Relaxed point defects in Ca2WO5 (P21/c)

Each is one defect in a periodic cell, named by the atoms that it adds and removes. Nearby atoms may have rearranged, and its site needn't be the most stable one. Unless it was free, the lattice is the bulk crystal's, which may come from another functional.

W in place of one Ca atom (Ca31O80W17, atomic moments summing to 1.9 μB), loosely relaxed in r2SCAN:
128
Lattice="-3.811 0 -10.4533 7.4351 -10.5699 0.0016 -7.4351 -10.5699 -0.0016" pbc="T T T"
O -5.675 -11.226 -10.452
W -0.22 -15.839 -10.439
O -1.977 -15.169 -10.433
W -3.828 -10.566 -10.447
W -0.088 -10.585 -10.447
O -9.373 -9.879 -10.422
O -1.948 -9.9 -10.44
O -5.698 -5.96 -10.446
W -0.202 -5.262 -10.433
O -1.963 -4.591 -10.441
O -6.977 -14.241 -9.709
O 0.439 -14.239 -9.712
O 0.489 -8.952 -9.696
O -7.008 -8.94 -9.66
O -4.168 -14.438 -9.266
O -4.161 -9.104 -9.284
O -4.175 -3.828 -9.303
Ca -1.789 -2.538 -9.152
Ca -1.779 -13.136 -9.101
Ca -1.762 -7.884 -9.125
O -4.12 -19.876 -9.028
Ca -1.809 -18.487 -9.005
O -3.523 -16.964 -8.948
O -3.516 -11.634 -8.914
O -3.475 -6.334 -8.938
O -0.291 -16.687 -8.707
O -7.695 -11.413 -8.713
O -0.274 -11.374 -8.678
O -0.277 -6.107 -8.715
O -3.542 -1.059 -8.624
Ca -5.642 -12.766 -8.509
Ca 1.771 -12.778 -8.525
Ca 1.867 -7.564 -8.482
Ca -5.628 -7.489 -8.499
Ca -3.762 -15.459 -7.194
W 3.654 -10.309 -7.203
Ca -3.784 -10.112 -7.179
Ca -3.778 -4.832 -7.187
O -2.214 -19.708 -7.074
O -1.737 -14.047 -6.99
O -1.669 -8.751 -7.001
O -1.719 -3.394 -6.992
O -5.956 -14.275 -6.757
O 1.496 -14.247 -6.769
O -5.95 -8.998 -6.755
O 2.017 -9.179 -6.748
Ca -0.218 -15.811 -6.57
Ca -7.722 -10.477 -6.626
Ca -0.136 -10.449 -6.563
Ca -0.237 -5.236 -6.594
O -5.217 -11.779 -6.377
O 2.301 -11.729 -6.445
O -5.224 -6.473 -6.398
O 2.163 -6.526 -6.415
O -2.328 -17.018 -6.171
O -2.434 -11.598 -6.012
O -2.404 -6.287 -5.999
O -2.599 -0.951 -6.012
W -1.805 -13.178 -5.266
O -7.501 -12.478 -5.289
O -0.022 -12.498 -5.288
O -3.73 -8.589 -5.259
O -0.016 -7.318 -5.317
O -0.004 -17.823 -5.215
O -3.739 -13.904 -5.226
W -5.522 -13.239 -5.242
W 1.908 -13.221 -5.236
W -5.637 -7.905 -5.22
W -1.894 -7.936 -5.249
O -3.726 -3.331 -5.222
W -1.831 -2.601 -5.246
W -1.911 -18.482 -5.107
W 1.889 -7.901 -5.142
O 3.692 -8.492 -4.906
O -1.294 -20.143 -4.543
O -1.342 -14.849 -4.521
O -1.394 -9.565 -4.478
O -1.371 -4.213 -4.493
O -6.007 -14.657 -4.076
O 1.504 -14.644 -4.063
O 1.334 -9.36 -4.118
O -5.919 -9.371 -4.037
Ca -3.592 -10.619 -3.896
Ca 3.854 -10.638 -3.872
Ca -3.556 -5.345 -3.894
Ca -3.522 -15.862 -3.829
O -5.361 -12.155 -3.687
O 2.074 -12.105 -3.712
O -5.261 -6.853 -3.681
O 2.106 -6.803 -3.655
O -2.089 -12.424 -3.506
O -2.027 -7.097 -3.506
O -2.063 -1.786 -3.496
O -1.979 -17.565 -3.423
Ca 0.051 -16.272 -3.281
Ca -7.414 -10.978 -3.287
Ca -0.053 -11.02 -3.27
Ca -0.02 -5.715 -3.287
Ca -5.596 -13.681 -1.956
Ca 1.802 -13.643 -1.949
Ca -5.589 -8.355 -1.934
Ca 1.795 -8.391 -1.928
O -3.51 -9.746 -1.755
O 3.839 -9.738 -1.76
O -3.559 -4.484 -1.751
O -3.545 -15.032 -1.745
O -0.31 -20.021 -1.514
O -0.328 -14.776 -1.525
O -0.317 -9.496 -1.533
O -0.309 -4.201 -1.542
Ca -2.137 -18.557 -1.366
Ca -2.057 -7.97 -1.357
Ca -2.118 -2.729 -1.352
Ca -2.086 -13.249 -1.334
O 0.406 -17.271 -1.168
O 0.367 -12.007 -1.16
O 0.358 -6.716 -1.182
O 0.45 -1.508 -0.955
O -4.242 -12.183 -0.776
O 3.175 -12.205 -0.751
O -4.224 -6.915 -0.764
O 3.165 -6.905 -0.769
O -1.896 -16.56 -0.013
W -0.129 -15.891 -0.012
O 5.554 -11.249 -0.049
W 7.422 -10.574 -0.02
W -3.745 -10.541 -0.005
W -0.118 -5.306 -0.005

W in place of one Ca atom (Ca31O80W17, charge -2), loosely relaxed in r2SCAN:
128
Lattice="-3.811 0 -10.4533 7.4351 -10.5699 0.0016 -7.4351 -10.5699 -0.0016" pbc="T T T"
W -3.829 -5.269 -10.451
W -0.133 -15.863 -10.434
O -1.959 -15.179 -10.429
O -9.376 -9.9 -10.414
O -1.954 -9.891 -10.433
O -5.68 -5.935 -10.44
W -0.095 -5.285 -10.436
O -1.952 -4.602 -10.446
O -6.989 -14.224 -9.706
O 0.429 -14.231 -9.697
O 0.491 -8.94 -9.698
O -7.029 -8.928 -9.642
O -4.167 -14.418 -9.263
O -4.185 -9.089 -9.305
O -4.19 -3.811 -9.298
Ca -1.755 -2.549 -9.151
Ca -1.766 -13.122 -9.099
Ca -1.755 -7.869 -9.121
O -4.097 -19.884 -8.985
Ca -1.828 -18.492 -8.963
O -3.541 -16.969 -8.933
O -3.526 -11.623 -8.922
O -3.486 -6.327 -8.914
O -0.283 -16.705 -8.684
O -7.683 -11.415 -8.693
O -0.264 -11.402 -8.659
O -0.279 -6.099 -8.7
O -3.494 -1.027 -8.637
Ca 1.747 -12.76 -8.532
Ca -5.639 -12.739 -8.512
Ca -5.637 -7.464 -8.494
Ca 1.876 -7.549 -8.481
Ca -3.781 -15.444 -7.187
W 3.558 -10.328 -7.208
Ca -3.799 -10.09 -7.182
Ca -3.781 -4.806 -7.176
O -2.3 -19.703 -6.99
O -1.754 -14.048 -7.007
O -1.721 -8.761 -7.021
O -1.727 -3.408 -7.003
O -5.945 -14.267 -6.77
O 1.492 -14.222 -6.764
O 1.916 -9.189 -6.814
O -5.969 -8.993 -6.761
Ca -0.244 -15.799 -6.573
Ca -7.751 -10.489 -6.614
Ca -0.186 -10.449 -6.585
Ca -0.235 -5.226 -6.58
O 2.3 -11.67 -6.49
O -5.234 -11.757 -6.379
O -5.225 -6.457 -6.381
O 2.181 -6.516 -6.409
O -2.333 -17 -6.16
O -2.443 -11.585 -6.017
O -2.414 -6.277 -6.006
O -2.616 -0.946 -6.024
W -1.855 -13.183 -5.262
O -7.516 -12.471 -5.292
O -3.746 -8.594 -5.271
W -1.883 -7.915 -5.254
O -0.045 -7.331 -5.349
O -0.012 -17.84 -5.249
O -3.765 -13.889 -5.195
W -5.583 -13.212 -5.24
W 1.851 -13.203 -5.215
O -0.042 -12.491 -5.248
W -5.644 -7.904 -5.219
W 1.889 -7.924 -5.162
O -3.721 -3.333 -5.203
W -1.898 -2.614 -5.241
W -1.931 -18.493 -5.128
O 3.701 -8.465 -4.897
O -1.297 -20.144 -4.518
O -1.357 -14.853 -4.535
O -1.401 -9.555 -4.482
O -1.362 -4.215 -4.507
O -6.062 -14.629 -4.086
O 1.366 -9.373 -4.106
O 1.527 -14.652 -4.02
O -5.933 -9.368 -4.027
Ca -3.591 -10.598 -3.898
Ca -3.592 -5.34 -3.886
Ca -3.547 -15.912 -3.842
Ca 3.888 -10.601 -3.845
O -5.361 -12.139 -3.674
O 2.137 -12.081 -3.731
O -5.278 -6.859 -3.667
O 2.032 -6.773 -3.64
O -2.096 -12.39 -3.49
O -2.053 -7.088 -3.494
O -2.045 -1.774 -3.478
O -1.948 -17.555 -3.418
Ca 0.036 -16.265 -3.285
Ca -7.418 -10.992 -3.301
Ca -0.062 -11.013 -3.285
Ca -0.039 -5.726 -3.286
Ca -5.571 -13.698 -1.957
Ca 1.827 -13.639 -1.947
Ca -5.585 -8.359 -1.924
Ca 1.797 -8.37 -1.949
O -3.566 -15.015 -1.763
O -3.514 -9.721 -1.756
O 3.817 -9.678 -1.786
O -3.558 -4.466 -1.758
O -0.324 -20.011 -1.465
O -0.335 -14.759 -1.541
O -0.331 -9.489 -1.549
O -0.317 -4.2 -1.548
Ca -2.137 -18.537 -1.378
Ca -2.113 -2.732 -1.356
Ca -2.082 -13.234 -1.346
Ca -2.048 -7.953 -1.349
O 0.414 -17.266 -1.164
O 0.375 -11.995 -1.174
O 0.337 -6.721 -1.16
O 0.485 -1.555 -0.911
O -4.239 -12.177 -0.769
O 3.197 -12.192 -0.767
O -4.224 -6.91 -0.769
O 3.163 -6.899 -0.763
O 5.581 -11.242 -0.062
O -1.878 -16.527 -0.034
W -0.017 -15.845 -0.017
O -1.859 -11.221 -0.005
W 3.751 -10.573 -0.003
W -3.726 -10.537 -0.001
W 0.019 -10.542 -0.005
W 0.004 -0.046 -0.02

W in place of one Ca atom (Ca31O80W17, charge -1, atomic moments summing to 2.8 μB), loosely relaxed in r2SCAN:
128
Lattice="-3.811 0 -10.4533 7.4351 -10.5699 0.0016 -7.4351 -10.5699 -0.0016" pbc="T T T"
W -7.537 -10.548 -10.45
W -0.206 -15.844 -10.435
O -1.972 -15.171 -10.433
O -9.375 -9.891 -10.414
O -1.95 -9.899 -10.45
O -5.697 -5.957 -10.43
W -3.917 -5.305 -10.448
W -0.184 -5.262 -10.435
O -1.961 -4.594 -10.439
O -6.971 -14.232 -9.718
O 0.436 -14.239 -9.704
O 0.477 -8.949 -9.704
O -7.029 -8.938 -9.641
O -4.157 -14.438 -9.254
O -4.177 -9.101 -9.3
O -4.175 -3.824 -9.299
Ca -1.775 -13.131 -9.096
Ca -1.766 -7.884 -9.119
Ca -1.777 -2.547 -9.138
O -4.124 -19.878 -9.023
Ca -1.813 -18.495 -8.968
O -3.524 -16.972 -8.942
O -3.521 -11.628 -8.925
O -3.473 -6.331 -8.925
O -0.294 -16.689 -8.7
O -7.691 -11.414 -8.703
O -0.275 -11.38 -8.689
O -0.281 -6.098 -8.714
O -3.537 -1.074 -8.653
Ca -5.633 -12.762 -8.508
Ca 1.754 -12.785 -8.52
Ca 1.858 -7.56 -8.467
Ca -5.631 -7.488 -8.485
Ca -3.751 -15.464 -7.18
W 3.605 -10.322 -7.23
Ca -3.789 -10.1 -7.177
Ca -3.771 -4.824 -7.176
O -2.278 -19.728 -7.024
O -1.734 -14.047 -6.992
O -1.7 -8.764 -7.018
O -1.697 -3.409 -6.997
O -5.947 -14.275 -6.764
O 1.521 -14.246 -6.771
O 1.951 -9.198 -6.805
O -5.961 -9.004 -6.758
Ca -0.202 -15.803 -6.557
Ca -7.732 -10.488 -6.611
Ca -0.146 -10.434 -6.58
Ca -0.227 -5.237 -6.575
O 2.283 -11.671 -6.504
O -5.222 -11.772 -6.382
O -5.214 -6.473 -6.39
O 2.192 -6.518 -6.405
O -2.296 -17.021 -6.181
O -2.443 -11.598 -6.019
O -2.402 -6.279 -6.003
O -2.604 -0.967 -6.031
W -1.817 -13.177 -5.262
O -7.507 -12.478 -5.296
O -0.038 -12.482 -5.281
O -3.732 -8.602 -5.274
W -1.868 -7.918 -5.253
O -0.04 -7.33 -5.341
O 0.016 -17.839 -5.227
O -3.749 -13.906 -5.21
W -5.545 -13.231 -5.244
W 1.887 -13.218 -5.222
W -5.624 -7.912 -5.216
W 1.91 -7.922 -5.152
O -3.699 -3.351 -5.225
W -1.862 -2.62 -5.244
W -1.904 -18.487 -5.11
O 3.717 -8.435 -4.89
O -1.298 -20.153 -4.535
O -1.342 -14.846 -4.527
O -1.391 -9.561 -4.481
O -1.359 -4.216 -4.489
O -6.045 -14.637 -4.082
O 1.383 -9.375 -4.103
O 1.553 -14.678 -4.013
O -5.919 -9.378 -4.029
Ca -3.585 -10.6 -3.909
Ca 3.854 -10.621 -3.896
Ca -3.579 -5.343 -3.893
Ca -3.555 -15.917 -3.826
O -5.354 -12.148 -3.685
O 2.092 -12.099 -3.713
O -5.252 -6.873 -3.668
O 2.034 -6.77 -3.624
O -2.094 -12.411 -3.503
O -2.048 -7.098 -3.495
O -2.056 -1.781 -3.494
O -1.936 -17.548 -3.411
Ca 0.066 -16.264 -3.286
Ca -7.418 -10.989 -3.304
Ca -0.047 -11.013 -3.288
Ca -0.028 -5.732 -3.284
Ca -5.594 -13.692 -1.962
Ca 1.814 -13.645 -1.957
Ca 1.798 -8.366 -1.952
Ca -5.582 -8.362 -1.93
O -3.553 -15.028 -1.75
O 3.84 -9.726 -1.774
O -3.515 -9.743 -1.744
O -3.545 -4.486 -1.742
O -0.318 -20.016 -1.498
O -0.337 -14.773 -1.513
O -0.327 -9.495 -1.543
O -0.314 -4.208 -1.536
Ca -2.131 -18.542 -1.379
Ca -2.057 -7.962 -1.358
Ca -2.112 -2.73 -1.361
Ca -2.095 -13.245 -1.348
O 0.422 -17.266 -1.157
O 0.363 -12.005 -1.169
O 0.347 -6.727 -1.156
O 0.446 -1.523 -0.971
O -4.257 -12.181 -0.766
O 3.184 -12.201 -0.764
O -4.218 -6.916 -0.763
O 3.178 -6.903 -0.769
O 5.56 -11.25 -0.056
O -1.893 -16.553 -0.012
W -0.111 -15.884 -0.007
O -1.868 -11.222 -0.007
W 0.007 -10.554 -0.007
W 3.739 -10.583 -0.007
W 0.001 -0.024 -0.033

W in place of one Ca atom (Ca31O80W17, charge +1, atomic moments summing to 0.9 μB), loosely relaxed in r2SCAN:
128
Lattice="-3.811 0 -10.4533 7.4351 -10.5699 0.0016 -7.4351 -10.5699 -0.0016" pbc="T T T"
O -1.956 -4.588 -10.45
W -0.202 -15.841 -10.448
O -1.969 -15.172 -10.445
W -0.124 -10.554 -10.449
O -9.386 -9.876 -10.438
O -1.93 -9.889 -10.433
O -5.691 -5.938 -10.448
W -0.185 -5.255 -10.433
O -6.98 -14.223 -9.717
O 0.441 -14.235 -9.718
O -7.016 -8.938 -9.654
O 0.523 -8.947 -9.715
O -4.153 -14.427 -9.264
O -4.15 -9.099 -9.297
O -4.153 -3.804 -9.301
Ca -1.788 -2.549 -9.161
Ca -1.774 -13.141 -9.103
Ca -1.775 -7.861 -9.121
O -4.073 -19.852 -8.999
Ca -1.822 -18.482 -8.985
O -3.52 -16.957 -8.955
O -3.494 -11.622 -8.929
O -3.481 -6.316 -8.936
O -0.292 -16.687 -8.722
O -7.699 -11.408 -8.724
O -0.272 -11.371 -8.699
O -0.281 -6.094 -8.717
O -3.541 -1.019 -8.657
Ca -5.628 -12.766 -8.515
Ca 1.761 -12.783 -8.535
Ca 1.879 -7.554 -8.488
Ca -5.627 -7.483 -8.507
Ca -3.76 -15.458 -7.194
W 3.627 -10.301 -7.219
Ca -3.763 -10.101 -7.186
Ca -3.774 -4.821 -7.191
O -2.243 -19.712 -7.034
O -1.722 -14.053 -6.997
O -1.686 -8.748 -7.008
O -1.702 -3.387 -6.992
O -5.944 -14.275 -6.763
O 1.53 -14.238 -6.77
O 1.991 -9.214 -6.795
O -5.962 -9.001 -6.751
Ca -0.218 -15.813 -6.583
Ca -7.735 -10.5 -6.634
Ca -0.193 -10.467 -6.571
Ca -0.23 -5.24 -6.594
O -5.186 -11.774 -6.38
O 2.311 -11.702 -6.446
O -5.23 -6.469 -6.401
O 2.185 -6.542 -6.414
O -2.306 -17.042 -6.203
O -2.382 -11.596 -6.044
O -2.399 -6.278 -6.003
O -2.598 -0.946 -6.044
W -1.924 -13.219 -5.262
O -7.503 -12.476 -5.292
O -0.02 -12.517 -5.274
O -3.737 -8.578 -5.268
W -1.881 -7.924 -5.255
O -0.022 -7.329 -5.33
O -0.01 -17.834 -5.226
O -3.755 -13.886 -5.225
W -5.641 -13.195 -5.249
W 1.799 -13.195 -5.223
W -5.631 -7.909 -5.23
O -3.737 -3.296 -5.209
W -1.916 -2.63 -5.248
W -1.92 -18.485 -5.107
W 1.892 -7.917 -5.149
O 3.703 -8.484 -4.899
O -1.27 -20.139 -4.558
O -1.339 -14.854 -4.531
O -1.399 -9.559 -4.481
O -1.367 -4.208 -4.502
O -5.988 -14.652 -4.082
O 1.474 -14.614 -4.082
O 1.365 -9.384 -4.129
O -5.911 -9.358 -4.018
Ca -3.598 -10.596 -3.896
Ca 3.877 -10.624 -3.859
Ca -3.555 -5.352 -3.89
Ca -3.579 -15.873 -3.839
O -5.353 -12.145 -3.685
O 2.137 -12.109 -3.72
O -5.283 -6.834 -3.696
O 2.064 -6.81 -3.65
O -2.082 -12.411 -3.519
O -2.03 -7.091 -3.509
O -2.032 -1.768 -3.515
O -1.985 -17.564 -3.44
Ca 0.03 -16.279 -3.285
Ca -7.401 -10.984 -3.309
Ca -0.055 -11.014 -3.281
Ca -0.019 -5.713 -3.285
Ca -5.577 -13.685 -1.958
Ca 1.829 -13.635 -1.94
Ca 1.793 -8.378 -1.928
Ca -5.571 -8.328 -1.936
O -3.547 -15.027 -1.756
O 3.871 -9.727 -1.758
O -3.562 -4.466 -1.764
O -3.508 -9.732 -1.748
O -0.354 -20.028 -1.453
O -0.317 -14.764 -1.533
O -0.293 -9.486 -1.539
O -0.309 -4.185 -1.547
Ca -2.156 -18.512 -1.352
Ca -2.042 -7.958 -1.359
Ca -2.124 -2.719 -1.359
Ca -2.09 -13.25 -1.349
O 0.393 -17.273 -1.173
O 0.388 -11.995 -1.17
O 0.36 -6.702 -1.174
O 0.499 -1.512 -0.908
O -4.228 -12.173 -0.785
O 3.213 -12.185 -0.777
O -4.197 -6.904 -0.798
O 3.177 -6.899 -0.773
O -1.89 -16.532 -0.012
W -0.106 -15.871 -0.019
O 5.578 -11.264 -0.018
O -1.863 -11.218 -0.007
W -0.055 -10.574 -0.002
W 7.405 -10.591 -0.016
W -3.769 -10.53 -0.007
W -0.102 -5.283 -0.009

W in place of one Ca atom (Ca31O80W17, charge +3, atomic moments summing to 0.9 μB), loosely relaxed in r2SCAN:
128
Lattice="-3.811 0 -10.4533 7.4351 -10.5699 0.0016 -7.4351 -10.5699 -0.0016" pbc="T T T"
O -5.667 -16.575 -10.366
W -7.451 -15.88 -10.43
W -7.522 -10.623 -10.443
O -5.734 -5.999 -10.416
W -3.749 -5.266 -10.45
O -1.959 -4.624 -10.436
O -9.415 -9.587 -10.251
O -6.983 -14.197 -9.729
O 0.294 -9.001 -9.638
O 0.302 -14.446 -9.471
O -7.158 -8.854 -9.506
O 2.934 -9.179 -9.397
O -4.227 -9.172 -9.309
O -4.245 -3.841 -9.315
O -2.887 -17.423 -9.227
O -4.08 -14.754 -9.119
Ca -1.784 -13.224 -9.07
Ca -1.798 -7.881 -9.125
Ca -1.751 -2.602 -9.088
O -3.566 -11.712 -8.974
W -8.796 -7.857 -9.031
O -3.424 -1.02 -8.979
O -3.518 -6.349 -8.918
O -0.292 -11.465 -8.71
O -7.721 -11.387 -8.714
O -0.341 -6.075 -8.697
Ca -5.589 -12.89 -8.503
Ca 1.755 -12.79 -8.506
Ca 1.621 -7.53 -8.454
O -0.292 -17.075 -8.433
Ca -5.516 -7.492 -8.439
O -1.723 -19.302 -7.491
Ca -3.847 -10.173 -7.178
Ca 3.591 -10.12 -7.227
Ca -3.787 -4.818 -7.19
Ca -3.753 -15.433 -7.024
O -1.749 -8.732 -6.995
O -1.747 -3.433 -6.978
O -1.735 -14.052 -6.927
O 1.502 -14.278 -6.763
O -5.935 -14.326 -6.726
O -5.933 -8.957 -6.703
O 1.481 -9.026 -6.72
Ca -7.615 -10.526 -6.631
Ca -0.287 -10.519 -6.615
Ca -0.305 -5.193 -6.56
Ca -0.206 -15.763 -6.502
O -5.148 -17.129 -6.438
O -5.319 -11.786 -6.435
O 2.161 -11.768 -6.421
O -5.207 -6.457 -6.322
O -2.311 -16.945 -6.061
O -2.489 -11.592 -5.978
O -2.412 -6.287 -5.998
O -2.464 -0.981 -6.023
O -7.488 -12.518 -5.254
O 3.755 -8.601 -5.282
W -1.847 -2.571 -5.251
O -3.771 -13.867 -5.211
W -5.567 -13.224 -5.226
W -1.848 -13.166 -5.208
W 1.887 -13.218 -5.246
O -0.064 -12.536 -5.248
O -3.76 -8.594 -5.207
W -1.986 -7.954 -5.249
W -5.686 -7.875 -5.168
W 1.724 -7.895 -5.226
O -0.04 -7.232 -5.249
O -3.755 -3.281 -5.234
O -0.068 -17.77 -5.146
W -1.989 -18.412 -5.018
O -1.245 -20.068 -4.75
O -1.327 -9.535 -4.507
O -1.408 -4.214 -4.456
O -1.472 -14.833 -4.408
O 1.424 -14.639 -4.079
O -6.013 -14.642 -4.039
O 1.58 -9.363 -4.042
O -5.916 -9.34 -4.005
Ca -3.542 -5.339 -4.005
Ca 3.787 -10.629 -3.911
Ca -3.683 -15.786 -3.778
Ca -3.586 -10.586 -3.839
O -5.323 -12.129 -3.701
O 2.086 -12.134 -3.703
O 2.143 -6.842 -3.713
O -5.282 -6.826 -3.645
O -2.107 -12.353 -3.475
O -2.084 -7.112 -3.495
O -2.098 -1.739 -3.522
O -2.196 -17.696 -3.383
Ca -0.015 -16.211 -3.283
Ca -7.424 -10.964 -3.338
Ca 0.002 -10.982 -3.318
Ca -0.052 -5.716 -3.289
Ca 1.755 -13.604 -1.966
Ca 1.857 -8.345 -1.952
Ca -5.707 -13.635 -1.943
Ca -5.642 -8.322 -1.905
O -3.429 -4.473 -1.798
O -3.589 -14.984 -1.707
O 3.925 -9.805 -1.721
O -0.26 -20.068 -1.586
O -3.578 -9.669 -1.638
O -0.314 -9.521 -1.555
O -0.317 -14.772 -1.5
O -0.351 -4.243 -1.532
Ca -1.924 -2.598 -1.454
Ca -2.04 -13.275 -1.397
Ca -1.949 -7.97 -1.365
O 0.188 -17.343 -1.314
Ca -2.008 -18.603 -1.194
O 0.23 -12.043 -1.202
O 0.313 -6.748 -1.159
O 0.252 -1.417 -1.214
O 3.218 -6.894 -0.778
O 3.164 -12.277 -0.722
O -4.461 -12.083 -0.724
O -4.368 -6.971 -0.489
W -3.665 -5.23 -0.169
W 0.091 -15.935 -0.083
O 1.911 -15.211 -0.097
W 0.01 -21.078 -0.007
O 5.562 -11.274 -0.004
O -1.949 -11.198 -0.029
W 0.069 -10.57 -0.03
W 3.759 -10.648 0
O 1.842 -9.956 -0.029

W in place of one Ca atom (Ca31O80W17, charge +4), loosely relaxed in HSE06:
128
Lattice="-3.811 0 -10.4533 7.4351 -10.5699 0.0016 -7.4351 -10.5699 -0.0016" pbc="T T T"
O -5.719 -16.519 -10.447
O -1.984 -15.187 -10.433
W -3.955 -10.593 -10.449
W -7.65 -10.533 -10.446
W -0.218 -10.526 -10.429
O -9.476 -9.877 -10.428
O -1.962 -9.874 -10.404
W -0.219 -5.237 -10.42
O -1.974 -4.595 -10.438
O -7.016 -14.228 -9.687
O 0.423 -14.237 -9.745
O 0.503 -8.958 -9.69
O -7.101 -8.977 -9.585
O -4.208 -9.142 -9.286
O -4.154 -3.833 -9.286
O -4.155 -14.473 -9.228
Ca -1.775 -2.588 -9.159
Ca -1.788 -13.152 -9.068
Ca -1.772 -7.832 -9.087
Ca -1.777 -18.441 -9.001
O -3.522 -16.998 -8.97
O -3.508 -11.636 -8.953
O 3.216 -9.407 -9.031
O -3.51 -6.339 -8.956
O -7.735 -11.438 -8.751
O -0.274 -16.668 -8.729
O -0.253 -11.373 -8.718
O -0.274 -6.096 -8.717
O -3.536 -1.068 -8.697
Ca 1.733 -12.85 -8.557
Ca -5.644 -12.821 -8.511
Ca 1.891 -7.563 -8.478
Ca -5.644 -7.503 -8.511
W 3.64 -10.436 -7.27
O -2.355 -19.872 -7.206
Ca -3.695 -15.503 -7.211
Ca -3.781 -10.151 -7.195
Ca -3.762 -4.869 -7.204
O -1.705 -14.078 -6.977
O -1.662 -8.752 -6.99
O -1.767 -3.348 -6.959
O -5.985 -14.293 -6.726
O 1.513 -14.227 -6.747
Ca -7.709 -10.496 -6.717
O 2.229 -9.201 -6.724
O -5.986 -8.974 -6.694
Ca -0.187 -15.822 -6.6
Ca -0.184 -10.482 -6.588
Ca -0.248 -5.243 -6.636
O 2.319 -11.709 -6.517
O -5.231 -11.798 -6.405
O 2.288 -6.576 -6.409
O -5.229 -6.486 -6.387
O -2.208 -17.202 -6.274
O -2.374 -11.62 -6.056
O -2.672 -0.902 -6.071
O -2.333 -6.295 -6.006
O 0.062 -7.387 -5.384
O -3.724 -13.871 -5.264
W -5.488 -13.245 -5.267
W -1.77 -13.181 -5.276
O -7.526 -12.461 -5.311
O 0.02 -12.522 -5.299
W -1.928 -7.97 -5.263
W 1.905 -13.295 -5.183
O -3.726 -8.573 -5.24
W -5.638 -7.886 -5.2
O -3.737 -3.295 -5.2
W -1.803 -2.623 -5.224
O -0.012 -17.778 -5.122
W 1.87 -7.863 -5.127
W -1.905 -18.409 -4.96
O 3.794 -8.457 -4.842
O -1.212 -20.068 -4.695
O -1.384 -14.867 -4.526
O -1.361 -9.559 -4.492
O -1.363 -4.176 -4.46
O -5.941 -14.656 -4.059
O 1.453 -14.62 -4.055
O 1.44 -9.37 -4.141
O -5.893 -9.317 -3.987
Ca -3.504 -5.378 -3.854
Ca -3.614 -15.719 -3.788
O 2.099 -12.103 -3.764
Ca -3.59 -10.633 -3.842
Ca 3.799 -10.605 -3.818
O -5.388 -12.145 -3.724
O -5.254 -6.81 -3.698
O 2.149 -6.827 -3.672
O -2.089 -1.712 -3.572
O -2.076 -12.43 -3.541
O -1.942 -7.099 -3.544
O -2.023 -17.514 -3.392
Ca -7.374 -10.968 -3.392
Ca -0.027 -10.986 -3.275
Ca 0.004 -5.668 -3.251
Ca 0.034 -16.229 -3.233
Ca -5.626 -13.651 -1.948
Ca 1.797 -13.603 -1.895
Ca 1.769 -8.357 -1.885
Ca -5.56 -8.281 -1.928
O -3.583 -4.473 -1.765
O -3.554 -15.007 -1.716
O -3.538 -9.729 -1.701
O 3.884 -9.722 -1.719
O -0.416 -20.038 -1.494
O -0.319 -14.757 -1.493
O -0.287 -9.478 -1.519
O -0.329 -4.162 -1.523
Ca -2.1 -13.245 -1.361
Ca -2.035 -7.957 -1.379
Ca -2.166 -2.719 -1.394
Ca -2.232 -18.481 -1.263
O 0.354 -17.275 -1.175
O 0.345 -11.977 -1.177
O 0.366 -6.665 -1.197
O 0.448 -1.438 -0.997
O -4.29 -12.155 -0.785
O 3.205 -12.148 -0.79
O -4.196 -6.908 -0.778
O 3.163 -6.883 -0.759
W 7.305 -10.557 -0.1
W -0.137 -15.885 -0.002
W 3.585 -15.832 -0.002
O 5.58 -11.278 -0.021
O -1.921 -11.217 -0.011
O -1.894 -5.942 -0.015
W -0.14 -5.291 -0.007
